ZrIr4Sn6 (I-42m)

The starting structure is a guess, made by putting other elements into a known structure and scaling its cell.

How was it computed?
We optimised the atoms and lattice with plane-wave r2SCAN in VASP, keeping the symmetry. We then ran SOGGA (VASP) on the result. For comparison we relaxed it with PBEsol (VASP) and the machine-learned potential PET-OMAD-S.

Computing times, on virtual CPUs of a shared Intel Xeon server
Method | k-points | One run
r2SCAN (VASP) | 6×6×6 | not given
r2SCAN (GPAW) | 6×6×6 | 5 min on 8 CPUs
PBEsol (VASP) | 6×6×6 | not given
SOGGA (VASP) | 6×6×6 | not given
PET-OMAD-S | n/a | under 1 s on 1 CPU
One run is the wall time to compute the 11-atom cell from scratch, at fixed geometry with those k-points, plus any analysis of its bands, orbitals and charges, which differs between methods.

SOGGA is a GGA for solids, which keeps the gradient expansion to second order. The density of states is a broadened average over interpolated bands, and can be 20% or more from the value at the Fermi level itself.

Where are the atoms?
The crystal is tetragonal (I-42m). Its primitive cell in fractional coordinates:
a, b, c = 6.886, 6.886, 6.886 Å; α, β, γ = 119.44°, 119.44°, 90.98°
Zr 0 0 0
Sn 0.5 0 0.5
Sn 0 0.5 0.5
Sn 0.8617 0.8617 0.304
Sn 0.1383 0.4423 0
Sn 0.5577 0.5577 0.696
Sn 0.4423 0.1383 0
Ir 0.6232 0.6232 0.39
Ir 0.3768 0.7668 0
Ir 0.2332 0.2332 0.61
Ir 0.7668 0.3768 0

What does the calculation predict?
Property | r2SCAN | PBEsol | PET-OMAD-S | SOGGA
Formation energy (eV/atom) | −0.317 | −0.300 | −0.303 | n/a
Volume per atom (Å³) | 21.16 | 20.80 | 20.79 | n/a
Density of states within 0.4 eV of E_F (states/eV per atom) | 0.39 | 0.44 | n/a | 0.44

It has no band gap in r2SCAN, and the states at the Fermi level are mainly Ir d and Zr d.

What is known of its stability?
At 0 K, PET-OMAD-S finds a vibration that is very soft or unstable.